Relaxed surfaces of Al2S3 (I-42d)

Miller indices refer to the conventional cell with roughly a = 10.2 Å, c = 18.6 Å. A slab's termination, or an adsorbate's site, needn't be the most stable one. Unless it was free, the lattice is the bulk crystal's, which may come from another functional.

A (001) slab (16 Al and 24 S atoms), relaxed in r2SCAN:
40
Lattice="10.3743 0 0 0 10.3743 0 0 0 29.5125" pbc="T T F"
S 8.964 1.001 7.509
S 1.41 9.373 7.509
Al 0.774 1.085 7.621
Al 9.6 9.289 7.621
S 2.101 2.754 7.94
S 8.274 7.62 7.94
S 8.961 4.146 9.091
S 1.413 6.229 9.091
Al 0.879 3.999 9.245
Al 9.495 6.375 9.245
Al 9.151 4.317 11.387
Al 1.223 6.058 11.387
S 1.026 3.768 11.548
S 9.349 6.606 11.548
S 7.806 3.092 12.57
S 2.568 7.283 12.57
S 4.187 3.762 13.511
S 6.187 6.613 13.511
Al 6.425 4.335 13.694
Al 3.949 6.039 13.694
Al 4.335 3.949 15.819
Al 6.039 6.425 15.819
S 6.613 4.187 16.002
S 3.762 6.187 16.002
S 3.092 2.568 16.943
S 7.283 7.806 16.943
S 6.606 1.026 17.965
S 3.768 9.349 17.965
Al 4.317 1.223 18.126
Al 6.058 9.151 18.126
Al 6.375 0.879 20.268
Al 3.999 9.495 20.268
S 4.146 1.413 20.422
S 6.229 8.961 20.422
S 7.62 2.101 21.573
S 2.754 8.274 21.573
Al 9.289 0.774 21.892
Al 1.085 9.6 21.892
S 1.001 1.41 22.004
S 9.373 8.964 22.004
